Relaxed structures from a DFT study of In on Ga's site at the threading mixed (a+c) dislocation in GaN (P63mc)

They can include metastable forms and reference structures, such as a clean host or a free molecule. Learned potentials proposed many of the starting structures, and made any amorphous part.

The defect in the dipole's cell (Ga335InN336, charge -2), relaxed in r2SCAN:
672
Lattice="19.2073 -19.3712 2.4399 18.9034 19.3712 -3.2153 0 0 10.3674" pbc="T T T"
N 21.725 9.217 -1.766
N 17.009 11.972 -1.816
N 23.358 11.997 -1.78
N 20.204 11.979 -1.731
N 15.727 14.822 -1.731
N 18.834 14.762 -1.618
N 21.972 14.763 -1.613
Ga 28.047 7.453 -1.518
Ga 13.728 10.096 -1.498
Ga 15.317 7.269 -1.353
Ga 26.459 10.165 -1.371
N 20.66 17.542 -1.404
N 17.497 17.578 -1.404
Ga 15.382 12.945 -1.266
Ga 26.617 4.724 -1.152
Ga 24.917 7.429 -1.209
Ga 16.918 10.108 -1.24
Ga 23.311 10.161 -1.171
Ga 24.953 12.919 -1.174
Ga 18.557 7.347 -1.127
Ga 21.761 7.393 -1.083
Ga 20.13 10.132 -1.128
Ga 18.607 12.898 -1.093
Ga 21.796 12.909 -1.068
Ga 23.5 4.661 -0.955
Ga 20.331 4.616 -0.918
Ga 17.27 15.693 -0.941
Ga 20.416 15.675 -0.905
Ga 28.578 2.095 -0.847
Ga 22.28 1.874 -0.658
Ga 25.421 1.946 -0.735
Ga 19.104 18.457 -0.686
Ga 35.339 0.969 -0.621
Ga 32.204 1.263 -0.638
Ga 19.127 1.827 -0.635
Ga 27.273 -0.738 -0.422
N 32.569 4.783 -0.38
N 7.084 4.644 -0.269
Ga 12.846 0.541 -0.124
Ga 34.169 3.779 -0.122
N 10.359 4.576 -0.096
Ga 9.883 0.845 0.041
N 8.865 7.395 -0.049
Ga 3.574 0.924 0.067
Ga 6.737 0.917 0.052
N 10.531 10.192 0.121
N 29.557 4.798 0.25
N 12.127 7.312 0.248
Ga 16.782 -3.796 0.311
Ga 5.448 3.702 0.274
Ga 8.658 3.671 0.344
N 13.736 4.397 0.433
N 27.986 7.474 0.422
N 32.042 -4.689 0.535
Ga 7.214 6.477 0.464
N 13.747 10.142 0.478
Ga 11.931 3.58 0.574
N 15.341 7.267 0.619
N 26.414 10.187 0.573
N 12.206 -4.769 0.729
Ga 31.188 4.055 0.702
Ga 10.431 6.419 0.66
N 24.895 7.424 0.737
N 16.933 10.115 0.727
N 15.396 12.957 0.712
Ga 15.4 -6.586 0.831
N 26.592 4.694 0.791
N 18.571 7.329 0.837
N 20.127 10.136 0.829
N 23.288 10.171 0.779
N 24.908 12.95 0.775
N 10.65 -7.433 0.885
Ga 31.444 -6.409 0.891
N 17.123 4.5 0.932
Ga 29.611 6.598 0.873
N 21.762 7.38 0.871
Ga 12.088 9.206 0.904
N 18.596 12.917 0.869
N 21.768 12.932 0.886
N 33.53 -1.691 1.028
N 20.354 4.585 1.042
N 23.513 4.632 0.996
Ga 13.679 6.291 1.045
N 17.187 15.728 1.022
N 28.636 2.001 1.108
Ga 28.025 9.273 1.057
N 20.36 15.71 1.051
N 7.563 -7.383 1.24
Ga 13.847 -4.056 1.188
N 25.468 1.887 1.223
Ga 15.292 9.163 1.229
Ga 13.72 12.03 1.16
Ga 12.282 -6.582 1.336
N 9.236 -4.664 1.273
N 35.362 1.028 1.34
N 32.229 1.324 1.302
N 15.996 1.644 1.349
N 19.151 1.784 1.324
N 22.309 1.842 1.299
Ga 26.506 6.533 1.299
Ga 24.887 9.251 1.342
N 19.061 18.498 1.268
Ga 33.338 -3.62 1.364
N 30.302 -0.567 1.355
Ga 28.195 3.829 1.377
Ga 16.958 6.396 1.419
Ga 18.52 9.199 1.427
Ga 16.949 11.981 1.393
Ga 10.7 -9.239 1.498
N 6.183 -4.605 1.508
N 27.347 -0.849 1.53
Ga 23.373 6.485 1.512
Ga 21.725 9.228 1.465
Ga 20.172 11.979 1.495
Ga 23.352 11.994 1.454
Ga 15.495 14.791 1.49
N 11.202 -1.983 1.567
N 21.055 -0.958 1.636
N 24.21 -0.915 1.578
Ga 15.579 3.521 1.579
Ga 20.192 6.453 1.552
Ga 18.739 14.745 1.61
Ga 21.927 14.749 1.62
N 8.067 -1.846 1.694
N 14.753 -1.365 1.701
N 17.884 -1.052 1.712
Ga 18.801 3.655 1.739
Ga 25.131 3.74 1.654
Ga 9.174 -6.502 1.784
N 4.914 -1.826 1.777
Ga 35.157 -0.866 1.766
Ga 32.12 -0.637 1.849
N 12.826 0.572 1.806
Ga 21.99 3.703 1.752
N 34.145 3.862 1.813
Ga 17.44 17.536 1.817
Ga 20.616 17.517 1.823
Ga 10.838 -3.821 1.855
N 23.001 -3.706 1.908
N 26.204 -3.67 1.907
Ga 27.136 1.029 1.929
N 19.853 -3.746 2.002
N 3.604 0.949 2.022
N 6.763 0.945 2.007
N 9.897 0.886 1.992
Ga 23.951 0.954 2.004
Ga 30.332 1.392 1.964
N 23.073 -14.722 2.132
N 24.809 -6.462 2.136
Ga 7.782 -3.705 2.145
N 29.542 -3.608 2.082
Ga 17.655 0.836 2.095
Ga 20.791 0.915 2.057
Ga 33.837 2.002 2.12
N 19.904 -14.72 2.198
N 21.615 -6.487 2.17
N 16.76 -3.879 2.247
Ga 29.041 -1.726 2.242
Ga 14.648 0.582 2.248
N 5.474 3.724 2.233
N 21.631 -11.98 2.272
N 24.829 -11.969 2.257
N 23.267 -9.226 2.253
N 26.487 -9.204 2.318
N 28.061 -6.43 2.278
Ga 4.659 -3.687 2.273
Ga 22.698 -1.835 2.345
Ga 25.862 -1.793 2.301
N 8.687 3.703 2.307
N 16.787 -14.655 2.386
N 18.477 -11.968 2.433
N 20.092 -9.247 2.354
N 18.469 -6.537 2.364
Ga 19.54 -1.879 2.421
Ga 12.875 -1.393 2.407
Ga 9.709 -0.998 2.393
N 7.236 6.493 2.424
Ga 19.613 -18.45 2.541
Ga 16.382 -2.033 2.527
Ga 3.363 -0.917 2.508
Ga 6.53 -0.924 2.465
N 11.957 3.6 2.529
N 31.077 3.789 2.52
N 16.939 -9.256 2.617
Ga 24.654 -4.58 2.616
N 10.465 6.435 2.627
Ga 21.479 -15.682 2.734
Ga 21.477 -4.619 2.665
Ga 27.938 -4.507 2.68
Ga 11.561 1.707 2.722
Ga 8.387 1.825 2.737
Ga 2.049 1.851 2.748
Ga 5.217 1.857 2.725
Ga 18.338 -15.679 2.843
N 15.338 -11.935 2.752
Ga 23.239 -7.365 2.824
N 15.34 -6.559 2.77
N 31.366 -6.391 2.838
Ga 18.38 -4.682 2.847
N 29.548 6.551 2.81
Ga 20.065 -12.919 2.944
Ga 23.226 -12.903 2.858
Ga 21.7 -10.15 2.934
Ga 24.878 -10.119 2.91
Ga 20.088 -7.408 2.94
Ga 26.447 -7.317 2.875
Ga 32.679 4.692 2.863
N 12.12 9.201 2.877
Ga 28.09 -10.106 3.047
N 13.79 -9.238 3.011
N 13.726 -3.777 3.006
Ga 7.103 4.624 2.954
N 13.738 6.299 3.023
N 27.976 9.25 2.998
Ga 18.555 -10.163 3.116
Ga 10.361 4.542 3.116
N 13.735 12.069 3.124
Ga 16.941 -12.888 3.179
N 12.208 -11.893 3.195
Ga 16.97 -7.44 3.231
Ga 29.679 -7.285 3.178
N 26.45 6.498 3.242
Ga 8.855 7.396 3.169
N 15.322 9.168 3.198
N 12.218 -6.525 3.275
Ga 15.316 -4.721 3.327
Ga 31.407 -4.452 3.329
N 33.201 -3.53 3.307
N 28.096 3.755 3.312
N 24.859 9.239 3.288
Ga 10.494 10.222 3.347
Ga 15.417 -10.145 3.447
N 10.642 -9.204 3.439
N 16.984 6.379 3.384
N 18.537 9.196 3.388
N 21.72 9.22 3.418
N 16.976 11.996 3.363
N 23.351 11.999 3.404
N 15.536 3.523 3.524
Ga 29.702 4.747 3.49
N 20.183 6.431 3.508
N 23.338 6.458 3.461
Ga 12.082 7.312 3.458
N 20.189 11.987 3.453
N 15.496 14.844 3.457
Ga 13.832 -12.809 3.592
N 25.059 3.698 3.598
N 18.756 14.77 3.568
N 21.944 14.766 3.572
Ga 13.843 -7.446 3.671
N 9.113 -6.46 3.727
N 35.118 -0.818 3.722
N 18.762 3.624 3.697
N 21.938 3.664 3.705
Ga 13.768 4.428 3.666
Ga 28.047 7.451 3.665
Ga 13.687 10.173 3.682
N 10.74 -3.737 3.79
N 32.087 -0.587 3.79
Ga 15.303 7.296 3.828
Ga 26.458 10.165 3.813
N 20.642 17.541 3.779
N 17.459 17.577 3.775
Ga 12.27 -10.11 3.867
N 27.055 1.002 3.88
N 30.276 1.346 3.9
Ga 16.905 10.123 3.944
Ga 15.354 12.951 3.944
Ga 12.355 -4.726 3.975
N 17.605 0.794 4.044
N 20.731 0.867 4.009
N 23.879 0.907 3.958
Ga 26.618 4.72 4.03
Ga 24.917 7.428 3.975
Ga 23.308 10.162 4.012
Ga 24.949 12.918 4.01
Ga 10.715 -7.417 4.13
N 7.713 -3.655 4.09
N 33.839 2.085 4.068
Ga 17.082 4.558 4.144
Ga 18.552 7.354 4.057
Ga 21.76 7.393 4.1
Ga 20.124 10.137 4.055
Ga 18.589 12.901 4.096
Ga 21.788 12.91 4.117
N 4.601 -3.647 4.224
N 25.784 -1.843 4.25
Ga 33.464 -1.757 4.247
N 28.927 -1.727 4.189
N 14.609 0.552 4.181
Ga 23.503 4.655 4.227
Ga 17.169 15.7 4.231
N 22.629 -1.887 4.297
N 12.82 -1.323 4.342
Ga 28.581 2.084 4.34
Ga 20.33 4.617 4.265
Ga 20.378 15.676 4.276
N 19.479 -1.936 4.375
N 6.473 -0.879 4.421
N 9.65 -0.948 4.353
Ga 25.435 1.925 4.442
N 19.642 -18.414 4.498
Ga 7.586 -7.386 4.482
Ga 9.263 -4.69 4.518
N 16.376 -2.113 4.476
N 3.313 -0.876 4.463
Ga 32.19 1.245 4.537
Ga 19.127 1.829 4.548
Ga 22.284 1.871 4.525
Ga 19.084 18.451 4.497
N 21.41 -4.666 4.614
N 24.588 -4.626 4.568
N 27.834 -4.579 4.631
Ga 30.293 -0.526 4.618
Ga 35.331 0.964 4.562
Ga 15.977 1.722 4.57
N 21.499 -15.657 4.688
Ga 6.168 -4.62 4.745
Ga 27.311 -0.79 4.746
N 11.498 1.787 4.68
N 2.004 1.891 4.702
N 5.175 1.896 4.68
N 8.348 1.871 4.693
N 18.347 -15.643 4.793
N 23.234 -12.889 4.812
N 23.205 -7.389 4.779
N 26.431 -7.348 4.84
N 18.295 -4.742 4.79
Ga 11.149 -2.07 4.801
Ga 24.191 -0.885 4.81
N 32.574 4.789 4.801
N 20.058 -12.902 4.894
N 21.68 -10.152 4.885
N 24.878 -10.122 4.868
N 20.035 -7.432 4.887
Ga 8.033 -1.88 4.921
Ga 14.727 -1.28 4.938
Ga 17.868 -0.99 4.934
Ga 21.037 -0.921 4.863
N 7.085 4.648 4.916
N 28.113 -10.107 5.015
Ga 4.878 -1.849 5.006
N 16.913 -12.864 5.12
N 18.517 -10.163 5.061
Ga 22.982 -3.675 5.132
Ga 26.174 -3.636 5.125
Ga 12.846 0.542 5.06
Ga 34.165 3.774 5.06
N 10.358 4.579 5.087
N 8.868 7.406 5.137
N 16.898 -7.47 5.174
N 29.712 -7.285 5.152
Ga 19.844 -3.707 5.234
Ga 9.883 0.846 5.224
Ga 6.736 0.918 5.236
Ga 18.092 -17.509 5.254
N 15.194 -4.813 5.264
N 31.269 -4.372 5.305
Ga 29.369 -3.515 5.28
Ga 3.573 0.924 5.251
N 10.541 10.227 5.318
Ga 19.954 -14.757 5.432
Ga 23.108 -14.747 5.362
N 15.362 -10.156 5.388
Ga 21.618 -6.459 5.403
Ga 24.794 -6.424 5.368
N 29.556 4.81 5.426
N 12.126 7.32 5.432
N 13.773 -12.831 5.531
Ga 21.662 -11.989 5.505
Ga 24.841 -11.97 5.483
Ga 23.276 -9.211 5.482
Ga 26.476 -9.18 5.539
Ga 28.016 -6.364 5.51
Ga 16.784 -3.796 5.494
Ga 5.449 3.703 5.458
Ga 8.658 3.672 5.528
Ga 16.857 -14.714 5.626
Ga 20.12 -9.238 5.591
N 13.767 -7.478 5.61
Ga 18.493 -6.508 5.604
N 13.733 4.401 5.615
Ga 7.217 6.482 5.648
N 27.985 7.479 5.605
N 13.75 10.153 5.646
Ga 18.528 -11.989 5.672
N 12.209 -10.132 5.807
Ga 11.93 3.582 5.757
Ga 10.431 6.424 5.843
N 15.339 7.27 5.798
N 26.414 10.189 5.757
Ga 16.989 -9.266 5.859
N 12.205 -4.769 5.912
Ga 31.189 4.075 5.88
N 24.892 7.429 5.92
N 16.935 10.117 5.909
N 15.42 12.965 5.908
Ga 15.408 -11.971 5.993
Ga 15.399 -6.586 6.015
Ga 31.285 -6.224 5.99
N 26.585 4.709 5.971
N 18.57 7.33 6.019
N 20.127 10.137 6.011
N 23.287 10.173 5.962
N 24.909 12.951 5.958
N 10.649 -7.434 6.069
N 17.12 4.502 6.113
Ga 29.612 6.607 6.056
N 21.759 7.383 6.053
Ga 12.094 9.216 6.085
N 18.603 12.919 6.055
N 21.771 12.933 6.07
N 33.467 -1.661 6.212
N 20.35 4.587 6.224
N 23.504 4.642 6.176
Ga 13.678 6.293 6.228
Ga 28.026 9.277 6.241
N 17.213 15.738 6.182
N 20.369 15.712 6.229
Ga 13.849 -9.27 6.254
N 28.622 2.036 6.289
Ga 13.73 12.04 6.325
Ga 12.278 -11.933 6.437
N 7.56 -7.383 6.424
Ga 13.847 -4.056 6.371
N 25.441 1.919 6.396
Ga 15.293 9.165 6.408
Ga 12.281 -6.582 6.519
N 9.232 -4.664 6.457
Ga 33.096 -3.548 6.522
N 30.268 -0.481 6.54
N 35.353 1.027 6.523
N 32.225 1.36 6.477
N 15.994 1.644 6.532
N 19.146 1.786 6.506
N 22.3 1.848 6.48
Ga 26.504 6.543 6.483
Ga 24.886 9.255 6.525
N 19.066 18.5 6.451
Ga 28.191 3.857 6.556
Ga 16.957 6.397 6.601
Ga 18.521 9.199 6.611
Ga 21.724 9.23 6.648
Ga 16.961 11.978 6.588
Ga 23.354 11.995 6.638
Ga 10.699 -9.239 6.681
N 6.173 -4.604 6.692
N 27.248 -0.749 6.673
Ga 20.191 6.454 6.735
Ga 23.369 6.491 6.695
Ga 20.177 11.978 6.681
Ga 15.544 14.803 6.681
N 11.2 -1.984 6.751
N 21.042 -0.955 6.818
N 24.18 -0.901 6.76
Ga 15.58 3.521 6.763
Ga 25.119 3.761 6.834
Ga 18.753 14.75 6.79
Ga 21.932 14.75 6.801
N 8.063 -1.847 6.877
N 14.751 -1.365 6.884
N 17.879 -1.051 6.895
Ga 18.798 3.656 6.921
Ga 21.985 3.707 6.935
Ga 9.172 -6.503 6.968
Ga 10.836 -3.822 7.038
N 4.905 -1.827 6.96
Ga 35.128 -0.863 6.955
Ga 32.077 -0.589 7.048
N 12.824 0.571 6.99
N 34.145 3.869 6.996
Ga 17.448 17.536 7.001
Ga 20.619 17.518 7.005
N 22.964 -3.703 7.085
N 26.094 -3.652 7.071
N 29.101 -3.371 7.089
Ga 27.096 1.092 7.106
N 18.049 -17.458 7.208
N 19.84 -3.745 7.184
N 3.599 0.947 7.206
N 6.76 0.943 7.19
N 9.895 0.884 7.175
Ga 20.784 0.917 7.239
Ga 23.939 0.965 7.185
Ga 30.332 1.461 7.153
N 23.073 -14.722 7.316
N 24.803 -6.46 7.327
Ga 7.776 -3.705 7.328
Ga 17.652 0.837 7.278
Ga 33.837 2.011 7.302
N 19.902 -14.721 7.382
N 24.831 -11.966 7.441
N 23.267 -9.228 7.437
N 21.611 -6.488 7.355
N 16.756 -3.879 7.43
Ga 28.91 -1.56 7.374
Ga 14.646 0.582 7.431
N 5.473 3.723 7.416
N 21.631 -11.981 7.456
N 20.091 -9.249 7.538
N 26.49 -9.195 7.5
N 18.468 -6.538 7.548
N 28.06 -6.393 7.471
Ga 4.644 -3.687 7.456
Ga 22.68 -1.833 7.526
Ga 25.831 -1.772 7.474
N 8.686 3.701 7.49
N 16.784 -14.659 7.569
N 18.476 -11.97 7.616
Ga 19.531 -1.879 7.604
Ga 12.873 -1.394 7.59
Ga 9.707 -0.999 7.577
Ga 6.525 -0.926 7.648
N 7.237 6.493 7.608
Ga 19.61 -18.451 7.725
Ga 16.379 -2.033 7.71
Ga 3.353 -0.92 7.692
N 11.957 3.597 7.712
N 31.07 3.799 7.694
N 16.939 -9.256 7.801
Ga 21.457 -4.621 7.849
Ga 24.598 -4.576 7.803
Ga 27.804 -4.463 7.847
N 10.464 6.429 7.809
Ga 21.479 -15.682 7.918
N 15.34 -11.933 7.935
Ga 11.559 1.704 7.905
Ga 2.045 1.848 7.931
Ga 8.385 1.823 7.92
Ga 5.214 1.856 7.908
Ga 18.336 -15.681 8.027
Ga 23.227 -12.902 8.041
Ga 23.237 -7.369 8.009
N 15.34 -6.559 7.954
N 31.431 -6.273 7.986
Ga 18.372 -4.683 8.031
Ga 32.678 4.691 8.048
N 29.549 6.554 7.994
Ga 20.065 -12.92 8.128
Ga 21.7 -10.152 8.118
Ga 24.882 -10.115 8.093
Ga 20.086 -7.41 8.124
Ga 26.457 -7.309 8.064
Ga 7.102 4.623 8.136
N 12.129 9.181 8.059
Ga 28.099 -10.086 8.233
N 13.792 -9.237 8.194
N 13.725 -3.777 8.188
N 13.741 6.288 8.207
N 27.977 9.251 8.181
Ga 18.554 -10.165 8.3
Ga 10.36 4.537 8.299
N 13.832 11.925 8.291
Ga 16.94 -12.891 8.362
N 12.21 -11.889 8.378
Ga 16.969 -7.441 8.415
Ga 29.739 -7.207 8.353
N 26.45 6.502 8.426
Ga 8.857 7.395 8.35
N 15.355 9.12 8.379
N 12.219 -6.524 8.459
Ga 15.314 -4.721 8.511
N 33.247 -3.514 8.482
N 28.096 3.769 8.493
N 24.861 9.239 8.471
Ga 10.506 10.22 8.513
Ga 15.418 -10.144 8.631
N 10.643 -9.202 8.622
N 16.995 6.363 8.567
N 23.338 6.461 8.645
Ga 12.082 7.299 8.64
N 18.549 9.185 8.572
N 15.538 3.518 8.709
Ga 29.702 4.752 8.678
N 20.187 6.427 8.692
Ga 13.835 -12.805 8.776
N 25.054 3.713 8.781
Ga 13.768 4.421 8.849
Ga 13.843 -7.445 8.854
N 9.114 -6.46 8.911
N 35.128 -0.811 8.907
N 18.765 3.62 8.881
N 21.937 3.666 8.889
Ga 31.596 -4.438 9.036
N 10.741 -3.737 8.973
N 32.094 -0.564 8.983
Ga 12.271 -10.107 9.051
N 23.873 0.917 9.142
N 27.03 1.05 9.066
N 30.3 1.405 9.1
Ga 12.354 -4.726 9.159
N 17.604 0.793 9.228
N 20.729 0.868 9.193
Ga 10.716 -7.416 9.314
N 7.714 -3.655 9.273
N 28.851 -1.516 9.293
N 33.85 2.094 9.254
Ga 17.087 4.55 9.329
N 4.605 -3.646 9.406
N 25.77 -1.822 9.435
Ga 33.473 -1.742 9.436
N 14.609 0.551 9.364
N 22.62 -1.884 9.481
N 12.82 -1.324 9.526
N 9.65 -0.948 9.536
N 19.476 -1.935 9.559
N 3.315 -0.876 9.646
N 6.474 -0.879 9.604
N 19.634 -18.419 9.681
Ga 7.587 -7.385 9.665
Ga 9.264 -4.69 9.701
N 16.374 -2.113 9.66
N 21.4 -4.666 9.8
N 24.559 -4.619 9.761
N 27.717 -4.593 9.809
Ga 30.291 -0.478 9.788
Ga 15.976 1.721 9.754
N 21.497 -15.66 9.871
Ga 6.17 -4.62 9.928
N 11.498 1.786 9.863
N 2.006 1.892 9.884
N 5.176 1.896 9.863
N 8.349 1.87 9.877
N 18.346 -15.644 9.976
N 23.234 -12.891 9.996
N 23.207 -7.39 9.964
N 26.439 -7.358 10.026
N 18.291 -4.742 9.975
Ga 11.15 -2.071 9.985
Ga 21.032 -0.919 10.047
Ga 24.179 -0.877 9.99
N 20.058 -12.903 10.078
N 21.681 -10.152 10.069
N 24.879 -10.125 10.051
N 20.036 -7.432 10.071
Ga 8.033 -1.88 10.104
Ga 14.726 -1.281 10.123
Ga 17.866 -0.99 10.118
N 18.518 -10.163 10.245
N 28.119 -10.105 10.199
In 29.562 -3.483 10.174
Ga 4.88 -1.849 10.188
N 16.914 -12.862 10.303
N 29.769 -7.262 10.333
Ga 22.966 -3.671 10.32
Ga 26.14 -3.624 10.312
Ga 18.087 -17.511 10.437
N 16.898 -7.471 10.357
N 15.193 -4.813 10.448
Ga 19.838 -3.706 10.42
Ga 23.107 -14.748 10.545
Ga 24.8 -6.423 10.544
Ga 19.953 -14.758 10.616
N 15.362 -10.157 10.571
Ga 21.619 -6.459 10.585
N 13.772 -12.832 10.716
Ga 21.662 -11.989 10.688
Ga 24.841 -11.972 10.666
Ga 23.278 -9.211 10.666
Ga 26.478 -9.184 10.723
Ga 28.028 -6.356 10.678
Ga 16.857 -14.711 10.81
Ga 20.121 -9.238 10.774
N 13.768 -7.478 10.794
Ga 18.493 -6.509 10.788
Ga 18.529 -11.989 10.855
N 12.209 -10.131 10.99
Ga 16.989 -9.266 11.042
Ga 15.408 -11.971 11.177
Ga 13.849 -9.269 11.438
Ga 12.278 -11.932 11.621
N 18.054 -17.455 12.391
